Relaxed crystal structures

SnTe (R3m), relaxed in r2SCAN+rVV10:
{"group": "R3m", "cell": {"a": 4.469, "c": 11.078}, "sites": [["Sn", "3a", 0, 0, 0], ["Te", "3a", 0, 0, 0.5148]]}

Ba2SnTe4 (P21/m), relaxed in r2SCAN+rVV10:
{"group": "P2_1/m", "cell": {"a": 7.892, "b": 7.775, "c": 9.459, "beta": 107.65}, "sites": [["Ba", "2e", 0.2381, 0.25, 0.5616], ["Ba", "2e", 0.2438, 0.25, 0.0597], ["Sn", "2e", 0.2265, 0.75, 0.3059], ["Te", "2e", 0.4096, 0.75, 0.1021], ["Te", "2e", 0.4132, 0.75, 0.6017], ["Te", "4f", 0.9885, 0.0164, 0.2442]]}

Ba2SnTe4 (Ama2), relaxed in r2SCAN+rVV10:
{"group": "Ama2", "cell": {"a": 11.575, "b": 11.608, "c": 8.369}, "sites": [["Ba", "4a", 0, 0, 0], ["Ba", "4b", 0.25, 0.2022, 0.4476], ["Sn", "4b", 0.25, 0.2762, 0.9695], ["Te", "8c", 0.0507, 0.285, 0.152], ["Te", "4b", 0.25, 0.0671, 0.8058], ["Te", "4b", 0.25, 0.4403, 0.7312]]}

Sr2SnTe4 (Ama2), relaxed in r2SCAN+rVV10:
{"group": "Ama2", "cell": {"a": 11.284, "b": 11.349, "c": 8.069}, "sites": [["Sr", "4a", 0, 0, 0], ["Sr", "4b", 0.25, 0.2035, 0.4517], ["Sn", "4b", 0.25, 0.2764, 0.9721], ["Te", "8c", 0.0482, 0.2786, 0.1645], ["Te", "4b", 0.25, 0.0628, 0.8021], ["Te", "4b", 0.25, 0.4453, 0.7276]]}

Ba3SnTe5 (P63), relaxed in r2SCAN+rVV10:
{"group": "P6_3", "cell": {"a": 10.652, "c": 6.982}, "sites": [["Ba", "6c", 0.048, 0.3144, 0.25], ["Sn", "2b", "1/3", "2/3", 0.8724], ["Te", "2a", 0, 0, 0.0027], ["Te", "2b", "1/3", "2/3", 0.2684], ["Te", "6c", 0.0803, 0.415, 0.7506]]}

Ba3SnTe5 (I4/mcm), relaxed in r2SCAN+rVV10:
{"group": "I4/mcm", "cell": {"a": 9.173, "c": 16.31}, "sites": [["Ba", "4a", 0, 0, 0.25], ["Ba", "8h", 0.6515, 0.1515, 0], ["Sn", "4b", 0, 0.5, 0.25], ["Te", "4c", 0, 0, 0], ["Te", "16l", 0.1609, 0.6609, 0.1446]]}

Ba2SnTe4 (Pbam), relaxed in r2SCAN+rVV10:
{"group": "Pbam", "cell": {"a": 8.742, "b": 13.085, "c": 4.711}, "sites": [["Ba", "4h", 0.0877, 0.3256, 0.5], ["Sn", "2a", 0, 0, 0], ["Te", "4h", 0.214, 0.0625, 0.5], ["Te", "4g", 0.3705, 0.2991, 0]]}

Ba2SnTe4 (P21), relaxed in r2SCAN+rVV10:
{"group": "P2_1", "cell": {"a": 7.847, "b": 7.945, "c": 9.419, "beta": 107.89}, "sites": [["Ba", "2a", 0.2303, 0.25, 0.5591], ["Ba", "2a", 0.2443, 0.2375, 0.061], ["Sn", "2a", 0.2272, 0.7792, 0.3065], ["Te", "2a", 0.4159, 0.8087, 0.1062], ["Te", "2a", 0.4214, 0.8289, 0.5996], ["Te", "2a", 0.967, 1.0262, 0.2357], ["Te", "2a", 0.0118, 0.4994, 0.2494]]}
